Relaxed structures from a DFT study of BF adsorbed on Pt(111)

They can include metastable forms and reference structures, such as a clean host or a free molecule. Learned potentials proposed many of the starting structures, and made any amorphous part.

A slab (BFPt76), relaxed in rev-vdW-DF2 with the first 38 atoms held:
78
Lattice="12.1874 0 0 -6.0937 10.5546 0 0 0 22.5" pbc="T T F"
Pt 0 0 6
Pt 4.811 0.555 6
Pt 9.622 1.111 6
Pt 2.245 1.667 6
Pt 7.056 2.222 6
Pt -0.321 2.777 6
Pt 4.49 3.333 6
Pt 9.301 3.889 6
Pt 1.924 4.444 6
Pt 6.735 5 6
Pt -0.641 5.555 6
Pt 4.169 6.111 6
Pt -3.207 6.666 6
Pt 1.604 7.222 6
Pt 6.414 7.777 6
Pt -0.962 8.333 6
Pt 3.849 8.888 6
Pt -3.528 9.444 6
Pt 1.283 9.999 6
Pt 3.207 0.37 8.283
Pt 8.018 0.926 8.283
Pt 0.641 1.481 8.283
Pt 5.452 2.037 8.283
Pt 10.263 2.592 8.283
Pt 2.886 3.148 8.283
Pt 7.697 3.703 8.283
Pt 0.321 4.259 8.283
Pt 5.132 4.814 8.283
Pt -2.245 5.37 8.283
Pt 2.566 5.925 8.283
Pt 7.377 6.481 8.283
Pt 0 7.036 8.283
Pt 4.811 7.592 8.283
Pt -2.566 8.147 8.283
Pt 2.245 8.703 8.283
Pt -5.132 9.258 8.283
Pt -0.321 9.814 8.283
Pt 4.49 10.369 8.283
Pt 1.61 0.188 10.54
Pt 11.223 1.296 10.539
Pt 1.289 2.962 10.541
Pt -1.284 4.072 10.537
Pt 0.97 5.737 10.538
Pt -1.605 6.849 10.539
Pt 3.213 7.402 10.536
Pt -4.169 7.958 10.542
Pt 0.645 8.521 10.539
Pt 5.457 9.069 10.539
Pt -1.919 9.632 10.537
Pt 2.887 10.186 10.541
Pt 6.421 0.753 10.556
Pt 3.861 1.862 10.556
Pt 8.65 2.409 10.556
Pt 6.098 3.518 10.574
Pt 3.542 4.62 10.556
Pt 8.33 5.179 10.555
Pt 5.78 6.282 10.555
Pt 0.008 0.01 12.829
Pt 4.808 0.534 12.829
Pt 9.636 1.121 12.839
Pt 2.251 1.673 12.838
Pt -0.303 2.784 12.831
Pt 9.343 3.9 12.83
Pt 1.931 4.457 12.838
Pt -0.627 5.57 12.831
Pt 4.157 6.147 12.83
Pt -3.196 6.675 12.838
Pt 1.605 7.231 12.833
Pt 6.416 7.792 12.838
Pt -0.951 8.333 12.83
Pt 3.854 8.906 12.831
Pt -3.526 9.448 12.83
Pt 1.291 10.005 12.839
Pt 7.084 2.205 12.935
Pt 4.469 3.337 12.934
Pt 6.757 5.042 12.933
B 6.105 3.531 14.254
F 6.105 3.533 15.57

A slab (BFPt76), relaxed in rev-vdW-DF2 with the first 38 atoms held:
78
Lattice="12.1874 0 0 -6.0937 10.5546 0 0 0 22.5" pbc="T T F"
Pt 0 0 6
Pt 4.811 0.555 6
Pt 9.622 1.111 6
Pt 2.245 1.667 6
Pt 7.056 2.222 6
Pt -0.321 2.777 6
Pt 4.49 3.333 6
Pt 9.301 3.889 6
Pt 1.924 4.444 6
Pt 6.735 5 6
Pt -0.641 5.555 6
Pt 4.169 6.111 6
Pt -3.207 6.666 6
Pt 1.604 7.222 6
Pt 6.414 7.777 6
Pt -0.962 8.333 6
Pt 3.849 8.888 6
Pt -3.528 9.444 6
Pt 1.283 9.999 6
Pt 3.207 0.37 8.283
Pt 8.018 0.926 8.283
Pt 0.641 1.481 8.283
Pt 5.452 2.037 8.283
Pt 10.263 2.592 8.283
Pt 2.886 3.148 8.283
Pt 7.697 3.703 8.283
Pt 0.321 4.259 8.283
Pt 5.132 4.814 8.283
Pt -2.245 5.37 8.283
Pt 2.566 5.925 8.283
Pt 7.377 6.481 8.283
Pt 0 7.036 8.283
Pt 4.811 7.592 8.283
Pt -2.566 8.147 8.283
Pt 2.245 8.703 8.283
Pt -5.132 9.258 8.283
Pt -0.321 9.814 8.283
Pt 4.49 10.369 8.283
Pt 1.609 0.177 10.537
Pt 6.418 0.736 10.54
Pt 11.229 1.306 10.537
Pt 3.855 1.84 10.54
Pt 8.667 2.418 10.54
Pt 1.287 2.964 10.54
Pt 6.094 3.518 10.535
Pt 3.522 4.628 10.54
Pt 8.341 5.19 10.54
Pt 5.76 6.297 10.54
Pt -4.171 7.957 10.54
Pt 5.442 9.072 10.537
Pt 2.884 10.188 10.54
Pt -1.271 4.096 10.552
Pt 0.957 5.748 10.574
Pt -1.595 6.852 10.574
Pt 3.182 7.406 10.552
Pt 0.638 8.51 10.574
Pt -1.911 9.608 10.552
Pt 0 0 12.824
Pt 4.813 0.547 12.834
Pt 9.629 1.117 12.828
Pt 2.246 1.657 12.828
Pt 7.055 2.23 12.827
Pt -0.319 2.781 12.833
Pt 4.497 3.33 12.827
Pt 9.308 3.896 12.834
Pt 1.944 4.415 12.839
Pt 6.729 4.995 12.828
Pt 4.16 6.113 12.834
Pt -3.242 6.663 12.838
Pt 6.405 7.781 12.828
Pt 3.844 8.887 12.832
Pt -3.526 9.44 12.832
Pt 1.298 10.031 12.838
Pt -0.651 5.529 12.954
Pt 1.631 7.225 12.954
Pt -0.979 8.354 12.954
B -0.001 7.038 14.283
F -0.001 7.037 15.597

A slab (BFPt76), relaxed in rev-vdW-DF2 with the first 38 atoms held:
78
Lattice="12.1874 0 0 -6.0937 10.5546 0 0 0 22.5" pbc="T T F"
Pt 0 0 6
Pt 4.811 0.555 6
Pt 9.622 1.111 6
Pt 2.245 1.667 6
Pt 7.056 2.222 6
Pt -0.321 2.777 6
Pt 4.49 3.333 6
Pt 9.301 3.889 6
Pt 1.924 4.444 6
Pt 6.735 5 6
Pt -0.641 5.555 6
Pt 4.169 6.111 6
Pt -3.207 6.666 6
Pt 1.604 7.222 6
Pt 6.414 7.777 6
Pt -0.962 8.333 6
Pt 3.849 8.888 6
Pt -3.528 9.444 6
Pt 1.283 9.999 6
Pt 3.207 0.37 8.283
Pt 8.018 0.926 8.283
Pt 0.641 1.481 8.283
Pt 5.452 2.037 8.283
Pt 10.263 2.592 8.283
Pt 2.886 3.148 8.283
Pt 7.697 3.703 8.283
Pt 0.321 4.259 8.283
Pt 5.132 4.814 8.283
Pt -2.245 5.37 8.283
Pt 2.566 5.925 8.283
Pt 7.377 6.481 8.283
Pt 0 7.036 8.283
Pt 4.811 7.592 8.283
Pt -2.566 8.147 8.283
Pt 2.245 8.703 8.283
Pt -5.132 9.258 8.283
Pt -0.321 9.814 8.283
Pt 4.49 10.369 8.283
Pt 1.605 0.179 10.54
Pt 11.216 1.293 10.537
Pt 8.657 2.408 10.541
Pt 1.29 2.953 10.537
Pt 6.099 3.511 10.541
Pt -1.278 4.081 10.538
Pt 3.536 4.614 10.54
Pt 8.348 5.193 10.541
Pt 0.969 5.739 10.54
Pt 5.774 6.293 10.536
Pt 3.203 7.403 10.54
Pt -4.166 7.965 10.541
Pt 5.441 9.071 10.54
Pt 6.413 0.73 10.574
Pt 3.864 1.828 10.552
Pt -1.589 6.872 10.554
Pt 0.639 8.523 10.575
Pt -1.914 9.627 10.574
Pt 2.864 10.181 10.553
Pt -0.005 0.011 12.828
Pt 9.622 1.114 12.834
Pt 2.252 1.671 12.834
Pt 7.074 2.259 12.84
Pt -0.315 2.782 12.825
Pt 4.497 3.333 12.835
Pt 9.313 3.898 12.83
Pt 1.932 4.44 12.831
Pt 6.74 5.015 12.829
Pt -0.632 5.564 12.832
Pt 4.181 6.116 12.829
Pt -3.193 6.679 12.835
Pt 1.629 7.198 12.839
Pt 6.414 7.78 12.828
Pt 3.843 8.896 12.835
Pt -3.558 9.448 12.839
Pt 4.798 0.586 12.955
Pt -0.967 8.313 12.957
Pt 1.312 10.009 12.954
B -0.315 9.823 14.284
F -0.315 9.823 15.599
